Relaxed point defects in Tl3PaF8 (Pm-3m)

Each is one defect in a periodic cell, named by the atoms that it adds and removes. Nearby atoms may have rearranged, and its site needn't be the most stable one. Unless it was free, the lattice is the bulk crystal's, which may come from another functional.

One Pa vacancy (F48Pa5Tl18, net moment 1 μB), relaxed in r2SCAN:
71
Lattice="-6.1421 -6.1421 6.1421 -6.1421 6.1421 6.1421 -18.4263 0 0" pbc="T T T"
F -4.822 -1.666 1.783
F -12.521 -0.71 1.764
F -6.18 0.747 2.098
F -19.826 -2.104 2.326
Tl -9.193 0.284 2.819
Tl -15.342 0.331 2.903
Tl -12.739 -3.069 3.067
Tl -6.224 -2.859 3.081
Tl -21.393 0.076 3.074
Tl -6.491 3.112 3.138
Tl -18.538 3.313 3.394
F -16.249 3.336 3.448
F -19.703 -4.245 4.514
F -7.395 -1.352 4.477
F -4.908 -1.392 4.528
F -13.849 -1.022 4.527
F -11.226 -1.368 4.687
F -19.421 1.348 4.702
F -13.495 1.5 4.661
F -17.888 -1.682 4.828
F -10.856 1.216 4.939
F -7.417 1.269 4.93
F -23.194 1.201 4.963
F -16.932 0.772 5.057
F -13.33 4.54 5.05
F -20.328 -1.006 5.279
F -10.672 4.52 5.322
F -18.908 4.02 5.692
F -16.685 5.338 5.712
Pa -12.426 0.004 5.912
Pa -18.576 -5.951 5.957
Pa -6.127 -0.138 5.994
F -20.719 5.89 5.95
Tl -21.705 -3.067 6.117
Tl -15.319 -2.969 6.14
Tl -15.433 2.893 6.055
Tl -21.476 3.096 6.054
F -13.936 -5.359 6.205
Pa -18.584 -0.039 6.242
Tl -9.158 -2.702 6.309
Pa -12.115 5.81 6.325
F -10.309 -5.326 6.572
F -24.742 -2.165 6.83
Tl -9.345 2.516 6.785
F -12.822 -1.946 6.852
F -14.248 0.283 7.045
F -17.089 -4.788 7.096
F -7.995 -0.208 7.101
F -19.594 -4.422 7.185
F -22.81 -0.466 7.181
F -17.008 -1.194 7.27
F -10.788 -0.399 7.271
F -20.061 1.259 7.258
F -12.161 1.886 7.274
F -24.509 1.599 7.462
F -17.489 1.33 7.585
F -19.537 -1.289 7.739
F -13.497 4.459 7.714
F -22.59 3.678 8.512
F -14.946 -3.316 8.707
F -26.9 -2.756 9.055
Tl -17.96 -3.092 9.163
Tl -15.591 0.048 9.285
Tl -24.405 2.943 9.323
Tl -21.395 -0.299 9.515
Tl -27.722 -0.196 9.475
F -14.01 2.136 9.846
F -24.907 -0.453 9.905
F -10.733 2.123 9.854
F -18.052 0.767 10.611
F -23.318 1.559 10.605
